Relaxed structures from a DFT study of P on O's site in InGaZnO4 (P2/m)

They can include metastable forms and reference structures, such as a clean host or a free molecule. Learned potentials proposed many of the starting structures, and made any amorphous part.

A periodic cell (Ga24In24O95PZn24, charge +1), relaxed in HSE06:
168
Lattice="-6.6269 -7.6318 8.5523 -6.6422 7.5823 -8.6074 -3.3892 -9.5682 -8.6349" pbc="T T T"
O -9.951 -1.948 -14.923
O -6.676 -5.757 -12.823
O -8.362 -2.93 -12.787
O -10 -0.08 -12.782
O -13.316 -5.807 -12.725
O -9.988 -5.772 -12.67
O -8.339 2.792 -12.654
O -11.655 -2.937 -12.64
In -8.344 -4.834 -11.688
In -10.002 -1.988 -11.663
In -6.698 -1.966 -11.692
In -11.652 -4.842 -11.628
In -8.348 0.879 -11.64
O -11.69 -6.778 -10.675
O -6.714 -3.878 -10.676
O -8.362 -1.037 -10.655
O -8.341 -6.739 -10.561
O -9.983 -3.889 -10.534
Ga -13.386 -9.585 -8.68
Ga -6.638 -9.516 -8.691
Zn -11.673 -6.764 -8.697
Zn -5.016 -6.684 -8.702
Zn -6.697 -3.856 -8.718
Zn -8.336 -1.001 -8.677
Ga -8.362 -6.763 -8.625
Ga -10.022 -3.896 -8.603
Ga -11.664 -1.063 -8.607
Ga -5.036 -0.984 -8.576
Ga -6.671 1.863 -8.586
Ga -8.222 4.733 -8.625
O -13.405 -7.728 -8.437
O -6.708 -7.674 -8.405
O -8.391 -4.867 -8.387
O -10.047 -2.011 -8.394
O -6.655 3.752 -8.398
O -9.966 -7.683 -8.324
O -11.623 -4.825 -8.321
O -6.629 -1.939 -8.253
O -8.277 0.936 -8.285
O -5.006 -4.76 -8.241
O -13.361 -9.637 -6.459
O -15.025 -6.776 -6.482
O -8.388 -6.797 -6.483
O -10.07 -3.897 -6.485
O -11.725 -1.02 -6.46
O -9.899 -9.599 -6.379
O -6.737 -9.633 -6.447
O -11.601 -6.721 -6.376
O -13.268 -3.848 -6.379
O -3.396 -3.836 -6.416
O -5.039 -0.986 -6.431
O -6.691 1.861 -6.446
O -8.279 4.714 -6.359
O -4.95 -6.668 -6.303
O -8.261 -0.952 -6.328
O -9.904 1.919 -6.324
O -4.868 4.777 -6.31
Ga -14.961 -10.548 -6.183
Ga -9.994 -7.7 -6.181
Ga -11.657 -4.835 -6.184
Zn -8.362 -4.843 -6.188
Ga -4.99 -4.787 -6.156
O -6.621 -3.814 -6.214
Ga -6.642 -1.913 -6.164
Zn -11.653 -10.571 -6.114
Zn -13.318 -7.704 -6.088
Zn -6.662 -7.68 -6.096
Ga -3.351 -7.654 -6.12
Zn -10.004 -1.946 -6.124
Ga -8.289 0.93 -6.15
Zn -4.972 0.96 -6.061
Zn -5.017 -10.509 -6.015
Zn -3.373 -1.916 -5.98
Zn -6.573 3.79 -6.023
Ga -8.3 -10.439 -5.912
O -10.038 -7.727 -4.233
O -8.441 -4.878 -4.207
O -11.702 -4.843 -4.245
O -4.983 -4.793 -4.2
O -10.023 -1.919 -4.162
O -6.629 -1.907 -4.208
O -8.31 0.936 -4.207
O -11.63 -10.53 -4.112
O -8.36 -10.521 -4.066
O -13.307 -7.673 -4.103
O -6.669 -7.735 -4.125
O -11.612 0.941 -4.102
O -4.97 0.959 -4.069
O -9.95 -13.358 -4.047
O -3.478 -1.992 -3.925
In -6.794 -3.912 -3.433
In -8.381 -6.775 -3.161
In -10.06 -3.867 -3.173
In -8.357 -0.979 -3.168
In -11.664 -12.439 -3.116
In -11.672 -6.733 -3.095
In -5.033 -6.743 -3.126
In -13.325 -3.878 -3.115
In -11.658 -0.995 -3.137
In -1.693 -0.964 -3.084
In -6.643 1.885 -3.058
In -3.306 1.915 -3.103
In -8.342 -12.443 -2.971
In -10.038 -9.584 -3.015
In -6.67 -9.571 -3
In -3.36 -3.903 -3.025
In -5.047 -0.915 -3.014
In -9.963 1.851 -3.043
O -8.445 -2.878 -2.162
O -11.692 -14.355 -2.127
O -8.38 -8.63 -2.063
O -6.728 -5.878 -2.134
O -10.026 -5.78 -2.121
O -11.693 -2.91 -2.131
O -6.714 -0.053 -2.087
O -6.692 -11.494 -2.026
O -11.691 -8.629 -1.964
O -13.32 -5.771 -1.977
O -3.41 -5.765 -2.047
O -1.705 -2.866 -1.953
O -9.993 -0.047 -1.988
O -3.282 0.023 -2
O -8.361 -14.361 -1.947
O -10.034 -11.493 -1.934
O -5.007 -8.624 -1.941
O -5.543 -3.224 -1.876
P -6.256 -3.622 -0.404
Ga -6.626 -5.864 -0.191
Ga -8.375 -2.797 -0.224
Zn -8.355 -8.62 -0.088
Zn -9.944 -5.734 -0.14
Zn -3.357 -5.718 -0.05
Zn -11.596 -2.882 -0.146
Zn -6.637 -0.055 -0.082
Ga -8.373 -14.344 -0.008
Ga -10.022 -11.471 -0.001
Zn -6.695 -11.481 -0.047
O -4.846 -0.8 0.08
O -8.425 -12.464 0.172
O -10.064 -9.596 0.16
O -5.034 -6.786 0.176
O -11.679 -6.734 0.158
O -9.888 -3.775 0.243
O -8.403 -0.96 0.157
O -1.693 -0.981 0.208
O -9.974 -15.266 0.273
O -6.645 -9.533 0.3
O -8.235 -6.686 0.281
O -3.107 -3.8 0.324
O -11.569 -0.956 0.286
Zn -4.565 -2.604 0.482
O -6.675 -5.665 2.113
O -8.23 -2.937 2.122
O -9.881 -5.685 2.201
O -8.298 -8.557 2.278
Ga -6.674 -9.539 2.43
Ga -8.258 -6.643 2.399
Ga -9.867 -3.806 2.401
Zn -8.333 -12.425 2.524
Zn -5.005 -6.653 2.515
O -4.782 -2.757 2.455
Ga -3.173 -3.822 2.634
Zn -6.562 -3.795 2.656
O -6.71 -9.559 4.369
O -8.283 -6.68 4.35
In -6.632 -5.735 5.528
O -6.674 -7.656 6.498
Zn -6.614 -7.62 8.485

A periodic cell (Ga24In24O95PZn24, net moment 1 μB), relaxed in HSE06:
168
Lattice="-6.6269 -7.6318 8.5523 -6.6422 7.5823 -8.6074 -3.3892 -9.5682 -8.6349" pbc="T T T"
O -9.951 -1.949 -14.925
O -6.677 -5.758 -12.824
O -8.363 -2.931 -12.789
O -10.002 -0.082 -12.784
O -13.318 -5.808 -12.727
O -9.99 -5.773 -12.672
O -8.342 2.791 -12.653
O -11.658 -2.937 -12.643
In -8.346 -4.835 -11.688
In -10.005 -1.988 -11.665
In -6.7 -1.967 -11.691
In -11.654 -4.842 -11.631
In -8.351 0.878 -11.639
O -11.693 -6.778 -10.675
O -6.717 -3.879 -10.675
O -8.365 -1.039 -10.654
O -8.345 -6.739 -10.56
O -9.987 -3.889 -10.534
Ga -13.388 -9.586 -8.68
Ga -6.64 -9.515 -8.688
Zn -11.676 -6.764 -8.697
Zn -5.019 -6.685 -8.7
Zn -6.7 -3.857 -8.717
Zn -8.339 -1.003 -8.678
Ga -8.366 -6.763 -8.625
Ga -10.025 -3.896 -8.604
Ga -11.666 -1.063 -8.608
Ga -5.038 -0.985 -8.574
Ga -6.672 1.861 -8.584
Ga -8.222 4.733 -8.621
O -13.407 -7.729 -8.437
O -6.713 -7.672 -8.402
O -8.395 -4.867 -8.386
O -10.049 -2.011 -8.394
O -6.656 3.749 -8.393
O -9.97 -7.683 -8.324
O -11.626 -4.826 -8.321
O -6.632 -1.94 -8.252
O -8.279 0.935 -8.282
O -5.009 -4.76 -8.242
O -13.363 -9.637 -6.462
O -15.026 -6.776 -6.484
O -8.392 -6.798 -6.483
O -10.073 -3.898 -6.485
O -11.726 -1.021 -6.462
O -9.903 -9.601 -6.381
O -6.74 -9.631 -6.447
O -11.604 -6.722 -6.378
O -13.271 -3.85 -6.381
O -3.398 -3.837 -6.42
O -5.041 -0.988 -6.432
O -6.692 1.859 -6.444
O -8.279 4.713 -6.359
O -4.952 -6.67 -6.307
O -8.264 -0.953 -6.327
O -9.907 1.917 -6.324
O -4.869 4.776 -6.311
Ga -14.963 -10.55 -6.183
Ga -9.998 -7.702 -6.18
Ga -11.66 -4.836 -6.184
Zn -8.364 -4.843 -6.187
Ga -4.993 -4.788 -6.156
O -6.625 -3.816 -6.216
Ga -6.645 -1.915 -6.163
Zn -11.655 -10.573 -6.114
Zn -13.321 -7.704 -6.087
Zn -6.665 -7.679 -6.096
Ga -3.352 -7.655 -6.121
Zn -10.005 -1.947 -6.124
Ga -8.292 0.929 -6.15
Zn -4.972 0.957 -6.059
Zn -5.018 -10.508 -6.018
Zn -3.373 -1.917 -5.977
Zn -6.574 3.788 -6.025
Ga -8.303 -10.439 -5.914
O -10.041 -7.729 -4.233
O -8.445 -4.879 -4.207
O -11.704 -4.845 -4.245
O -4.986 -4.796 -4.202
O -10.025 -1.92 -4.162
O -6.631 -1.907 -4.208
O -8.312 0.936 -4.207
O -11.632 -10.531 -4.113
O -8.362 -10.522 -4.067
O -13.309 -7.675 -4.104
O -6.672 -7.735 -4.125
O -11.613 0.94 -4.102
O -4.972 0.958 -4.069
O -9.951 -13.36 -4.048
O -3.473 -1.988 -3.93
In -6.796 -3.914 -3.433
In -8.384 -6.776 -3.161
In -10.063 -3.869 -3.173
In -8.359 -0.98 -3.169
In -11.666 -12.44 -3.115
In -11.674 -6.734 -3.093
In -5.035 -6.743 -3.126
In -13.327 -3.878 -3.114
In -11.66 -0.997 -3.136
In -1.694 -0.964 -3.085
In -6.645 1.884 -3.058
In -3.307 1.914 -3.102
In -8.344 -12.443 -2.972
In -10.04 -9.585 -3.014
In -6.673 -9.571 -3
In -3.363 -3.901 -3.02
In -5.047 -0.917 -3.01
In -9.965 1.85 -3.044
O -8.451 -2.878 -2.161
O -11.694 -14.355 -2.125
O -8.382 -8.631 -2.061
O -6.732 -5.88 -2.131
O -10.029 -5.781 -2.119
O -11.694 -2.911 -2.128
O -6.719 -0.053 -2.085
O -6.693 -11.495 -2.026
O -11.693 -8.63 -1.962
O -13.322 -5.772 -1.974
O -3.412 -5.769 -2.044
O -9.995 -0.047 -1.987
O -3.282 0.025 -1.996
O -8.362 -14.362 -1.947
O -10.035 -11.494 -1.933
O -5.009 -8.625 -1.94
O -5.551 -3.23 -1.871
O -1.703 -2.865 -1.948
P -6.265 -3.624 -0.398
Ga -6.629 -5.865 -0.188
Ga -8.38 -2.797 -0.224
Zn -8.357 -8.621 -0.086
Zn -9.948 -5.736 -0.139
Zn -3.358 -5.72 -0.05
Zn -11.599 -2.884 -0.144
Zn -6.641 -0.055 -0.081
Ga -8.375 -14.344 -0.007
Ga -10.024 -11.472 0.001
Zn -6.698 -11.482 -0.047
O -4.849 -0.798 0.082
O -8.426 -12.465 0.17
O -10.066 -9.597 0.16
O -5.037 -6.787 0.179
O -11.68 -6.735 0.16
O -9.891 -3.777 0.244
O -8.406 -0.962 0.158
O -1.695 -0.98 0.214
O -9.975 -15.267 0.272
O -6.646 -9.534 0.299
O -8.238 -6.686 0.282
O -3.109 -3.802 0.33
O -11.571 -0.958 0.286
Zn -4.568 -2.604 0.478
O -6.676 -5.666 2.114
O -8.231 -2.938 2.12
O -9.882 -5.686 2.2
O -8.297 -8.556 2.274
Ga -6.675 -9.54 2.43
Ga -8.26 -6.644 2.4
Ga -9.868 -3.807 2.401
Zn -8.336 -12.425 2.527
Zn -5.007 -6.655 2.515
O -4.784 -2.758 2.454
Ga -3.175 -3.823 2.63
Zn -6.562 -3.796 2.654
O -8.282 -6.679 4.35
O -6.707 -9.56 4.368
In -6.634 -5.736 5.529
O -6.675 -7.657 6.5
Zn -6.617 -7.621 8.486

A periodic cell (Ga24In24O95PZn24, charge +1), relaxed in HSE06:
168
Lattice="-6.6269 -7.6318 8.5523 -6.6422 7.5823 -8.6074 -3.3892 -9.5682 -8.6349" pbc="T T T"
O -9.957 -1.955 -14.945
Ga -8.351 -2.913 -14.718
O -13.347 -5.801 -12.789
O -6.712 -5.781 -12.756
O -8.347 -2.922 -12.772
O -9.948 -0.098 -12.832
O -9.997 -5.792 -12.682
O -11.635 -2.941 -12.681
O -8.32 2.804 -12.646
In -11.665 -4.856 -11.685
In -8.365 -4.836 -11.673
In -9.996 -1.993 -11.673
In -6.697 -1.948 -11.638
In -8.336 0.897 -11.634
O -11.701 -6.779 -10.703
O -8.377 -1.02 -10.651
O -8.364 -6.75 -10.559
O -10.005 -3.897 -10.552
O -6.748 -3.866 -10.626
Zn -11.677 -6.766 -8.724
Zn -5.038 -6.729 -8.673
Zn -13.313 -3.921 -8.675
Ga -11.634 -1.136 -8.658
Zn -8.337 -0.996 -8.67
Ga -14.991 -6.772 -8.632
Ga -8.377 -6.762 -8.636
Ga -10.015 -3.921 -8.616
Zn -6.698 -3.852 -8.649
Ga -5.029 -0.978 -8.576
Ga -6.681 1.862 -8.577
Ga -8.304 4.715 -8.606
O -13.388 -7.745 -8.452
O -6.757 -7.719 -8.403
O -8.403 -4.883 -8.395
O -10.033 -2.043 -8.417
O -6.712 3.744 -8.39
O -9.971 -7.69 -8.316
O -11.612 -4.836 -8.318
O -4.986 -4.79 -8.282
O -6.627 -1.91 -8.283
O -8.298 0.947 -8.299
O -13.401 -9.6 -6.472
O -6.717 -9.615 -6.485
O -15.014 -6.762 -6.507
O -10.055 -3.896 -6.466
O -3.378 -3.853 -6.455
O -9.951 -9.574 -6.371
O -8.404 -6.764 -6.444
O -11.613 -6.707 -6.368
O -13.25 -3.849 -6.361
O -11.689 -1.038 -6.421
O -8.272 -0.956 -6.356
O -5.044 -0.996 -6.439
O -6.704 1.845 -6.445
O -9.923 1.913 -6.352
O -8.337 4.7 -6.408
O -4.939 -6.669 -6.319
O -6.609 -3.805 -6.346
O -4.938 4.785 -6.262
Ga -10.009 -7.684 -6.2
Zn -6.67 -7.673 -6.158
Ga -3.331 -7.66 -6.171
Ga -11.64 -4.83 -6.153
Ga -4.988 -4.777 -6.177
Ga -6.65 -1.916 -6.157
Ga -8.308 -10.466 -6.103
Zn -5.02 -10.524 -6.055
Zn -13.324 -7.678 -6.068
Zn -8.338 -4.81 -6.131
Zn -9.976 -1.965 -6.068
Ga -8.307 0.926 -6.149
Zn -11.713 -10.464 -6.039
Zn -3.334 -1.907 -6.04
Zn -4.992 0.939 -6.05
Zn -6.64 3.782 -6.032
O -8.359 -10.514 -4.165
O -10.044 -7.705 -4.247
O -6.648 -7.729 -4.188
O -11.65 -4.833 -4.211
O -4.983 -4.771 -4.244
O -13.299 -1.98 -4.219
O -6.657 -1.923 -4.215
O -8.315 0.91 -4.209
O -11.643 -10.525 -4.051
O -13.293 -7.667 -4.085
O -8.326 -4.778 -4.149
O -9.941 -1.945 -4.088
O -3.329 -1.919 -4.053
O -4.955 0.934 -4.065
O -9.988 -13.327 -3.914
In -8.366 -6.755 -3.295
In -4.969 -6.743 -3.287
In -6.661 -3.84 -3.199
In -10.003 -9.574 -3.057
In -6.669 -9.574 -3.094
In -11.651 -6.72 -3.074
In -13.299 -3.873 -3.093
In -9.981 -3.867 -3.1
In -11.631 -0.999 -3.14
In -8.312 -0.991 -3.079
In -4.993 -0.983 -3.05
In -9.964 1.858 -3.1
In -6.64 1.863 -3.065
In -3.316 1.887 -3.066
In -11.7 -12.424 -2.997
In -8.319 -12.414 -2.974
In -3.349 -3.836 -3.041
O -6.658 -5.875 -2.26
O -11.713 -14.388 -2.094
O -6.671 -11.472 -2.056
O -8.334 -8.592 -2.108
O -9.954 -5.793 -2.11
O -3.427 -5.776 -2.084
O -11.648 -2.914 -2.114
O -5.064 -2.93 -2.057
O -6.671 -0.054 -2.07
O -8.337 -14.369 -1.965
O -11.648 -8.614 -1.96
O -5.016 -8.605 -1.986
O -13.3 -5.768 -1.968
O -8.282 -2.927 -1.975
O -9.988 -0.039 -1.996
O -3.295 -0.009 -1.962
O -10.003 -11.45 -1.921
O -1.682 -2.863 -1.942
Ga -6.665 -6.187 -0.485
Zn -8.349 -8.716 -0.13
Zn -9.951 -5.742 -0.124
Zn -3.375 -5.728 -0.1
Zn -11.661 -2.885 -0.13
Zn -4.901 -2.873 -0.054
Zn -6.645 -0.073 -0.076
Ga -10.004 -11.49 0.004
Ga -8.425 -2.89 -0.038
Ga -9.991 -0.039 -0.042
Ga -3.316 -0.033 -0.008
O -8.392 -12.474 0.138
O -10.057 -9.604 0.189
O -5.071 -6.868 0.215
O -11.681 -6.728 0.161
O -8.401 -1.021 0.16
O -1.707 -0.995 0.201
O -9.957 -15.279 0.26
O -6.617 -9.559 0.295
O -8.246 -6.799 0.306
O -9.996 -3.803 0.311
O -3.231 -3.799 0.323
O -11.571 -0.966 0.282
O -4.911 -0.948 0.272
P -6.659 -4.275 0.542
O -6.778 -5.211 2.021
O -9.902 -5.683 2.206
O -8.228 -8.532 2.285
O -8.396 -2.82 2.286
Ga -8.296 -6.625 2.368
O -4.865 -2.757 2.395
Zn -8.318 -12.421 2.537
Ga -6.641 -9.545 2.452
Zn -4.961 -6.672 2.467
Ga -9.959 -3.804 2.489
Ga -3.288 -3.79 2.514
Zn -6.647 -3.389 2.899
O -8.225 -6.625 4.301
O -5.007 -6.632 4.445
In -8.294 -8.59 5.457
In -6.626 -5.73 5.563
O -6.658 -7.656 6.49
Zn -6.627 -7.645 8.484

A periodic cell (Ga24In24O95PZn24, charge -1), relaxed in HSE06:
168
Lattice="-6.6269 -7.6318 8.5523 -6.6422 7.5823 -8.6074 -3.3892 -9.5682 -8.6349" pbc="T T T"
O -9.959 -1.94 -14.927
Ga -8.361 -2.912 -14.709
O -13.278 -5.837 -12.77
O -8.363 -2.926 -12.77
O -9.974 -0.08 -12.808
O -6.884 -5.882 -12.733
O -10.019 -5.792 -12.655
O -11.644 -2.933 -12.669
O -8.3 2.8 -12.677
In -11.676 -4.854 -11.665
In -10.005 -1.98 -11.679
In -8.386 -4.843 -11.633
In -6.693 -1.948 -11.64
In -8.339 0.899 -11.647
O -11.69 -6.78 -10.654
O -6.701 -3.896 -10.698
O -8.371 -1.022 -10.656
O -8.412 -6.765 -10.509
O -10.014 -3.882 -10.54
Zn -5.009 -6.699 -8.818
Zn -11.674 -6.773 -8.68
Zn -6.671 -3.87 -8.725
Zn -8.339 -0.99 -8.677
Ga -13.393 -9.592 -8.643
Ga -6.687 -9.563 -8.599
Ga -8.377 -6.764 -8.59
Ga -10.014 -3.901 -8.607
Ga -11.66 -1.071 -8.624
Ga -5.025 -0.975 -8.579
Ga -6.671 1.864 -8.59
Ga -8.274 4.723 -8.596
O -13.415 -7.724 -8.461
O -6.718 -7.677 -8.438
O -8.396 -4.865 -8.411
O -10.041 -2.02 -8.414
O -6.691 3.741 -8.414
O -9.974 -7.706 -8.295
O -11.614 -4.825 -8.313
O -4.977 -4.796 -8.296
O -6.627 -1.925 -8.304
O -8.285 0.952 -8.315
O -13.409 -9.606 -6.475
O -6.699 -9.581 -6.469
O -15.021 -6.771 -6.492
O -8.391 -6.771 -6.474
O -10.043 -3.91 -6.466
O -11.693 -1.061 -6.481
O -5.049 -0.994 -6.458
O -6.701 1.853 -6.451
O -9.942 -9.579 -6.352
O -11.61 -6.719 -6.373
O -13.249 -3.856 -6.372
O -3.396 -3.871 -6.449
O -6.606 -3.817 -6.366
O -8.266 -0.945 -6.365
O -9.914 1.915 -6.369
O -8.301 4.705 -6.422
O -4.949 -6.674 -6.309
O -4.956 4.787 -6.291
Ga -9.997 -7.703 -6.169
Ga -3.346 -7.646 -6.16
Ga -11.644 -4.836 -6.179
Ga -4.992 -4.797 -6.187
Ga -6.651 -1.931 -6.187
Ga -8.308 0.942 -6.153
Zn -11.688 -10.534 -6.09
Ga -8.3 -10.504 -6.118
Zn -13.336 -7.685 -6.065
Zn -6.654 -7.656 -6.1
Zn -8.318 -4.819 -6.125
Zn -9.984 -1.958 -6.11
Zn -3.347 -1.941 -6.065
Zn -5.019 -10.519 -6.045
Zn -4.988 0.945 -6.041
Zn -6.631 3.777 -5.997
O -6.669 -1.937 -4.254
O -8.337 -10.458 -4.163
O -10.013 -7.663 -4.223
O -11.657 -4.84 -4.234
O -5.005 -4.8 -4.242
O -13.293 -1.978 -4.222
O -8.303 0.931 -4.211
O -9.933 -13.342 -4.066
O -11.644 -10.415 -4.073
O -13.293 -7.656 -4.084
O -6.654 -7.688 -4.124
O -8.308 -4.805 -4.145
O -9.981 -1.937 -4.143
O -3.31 -1.921 -4.092
O -11.501 0.869 -4.067
O -5.008 0.933 -4.06
In -11.721 -12.447 -3.337
In -8.348 -6.731 -3.17
In -4.99 -6.723 -3.178
In -10.001 -3.87 -3.182
In -6.656 -3.846 -3.164
In -8.326 -0.968 -3.176
In -8.33 -12.421 -3.099
In -6.678 -9.563 -3.063
In -11.642 -6.719 -3.066
In -13.296 -3.868 -3.106
In -3.333 -3.845 -3.123
In -11.623 -1.009 -3.085
In -5 -0.975 -3.119
In -9.995 -9.572 -3.049
In -1.696 -0.985 -3.029
In -9.958 1.859 -3.015
In -6.655 1.856 -3.03
In -3.366 1.859 -2.973
O -11.674 -14.354 -2.221
O -4.995 -2.888 -2.193
O -6.698 -11.487 -2.073
O -8.351 -8.59 -2.069
O -6.663 -5.816 -2.122
O -9.974 -5.749 -2.083
O -3.396 -5.749 -2.08
O -11.639 -2.93 -2.108
O -8.371 -2.871 -2.124
O -6.691 -0.091 -2.069
O -8.366 -14.346 -2.003
O -10.009 -11.479 -2
O -11.653 -8.594 -1.953
O -5.005 -8.604 -1.965
O -13.298 -5.763 -1.983
O -1.67 -2.875 -1.945
O -9.939 -0.073 -1.949
O -3.361 -0.052 -1.901
Ga -6.659 -5.901 -0.251
Ga -8.44 -2.816 -0.252
Zn -4.78 -2.755 -0.237
Ga -8.378 -14.342 -0.092
Ga -10.016 -11.494 -0.091
Zn -6.685 -11.494 -0.094
Zn -8.334 -8.644 -0.083
Zn -9.918 -5.715 -0.071
Zn -3.377 -5.701 -0.078
Zn -11.642 -2.883 -0.11
Zn -6.641 -0.089 -0.075
O -8.409 -12.467 0.152
O -10.058 -9.616 0.153
O -5.069 -6.79 0.202
O -11.674 -6.719 0.154
O -8.421 -1.004 0.236
O -1.688 -0.982 0.194
O -9.973 -15.256 0.262
O -6.62 -9.562 0.265
O -8.222 -6.723 0.338
O -3.208 -3.769 0.296
O -9.939 -3.743 0.336
O -11.595 -0.952 0.267
O -4.887 -0.894 0.332
P -6.6 -3.809 0.413
O -8.258 -8.606 2.227
O -9.903 -5.708 2.197
Zn -8.328 -12.425 2.489
Ga -6.644 -9.554 2.455
Ga -8.308 -6.72 2.486
Zn -4.979 -6.695 2.531
Ga -9.978 -3.829 2.503
Ga -3.26 -3.788 2.523
O -4.771 -2.761 2.507
Zn -6.645 -3.834 2.64
O -6.713 -5.88 2.737
O -8.452 -2.874 2.755
O -8.478 -6.785 4.433
In -6.66 -5.773 5.284
O -6.665 -7.623 6.461
Zn -6.629 -7.604 8.442
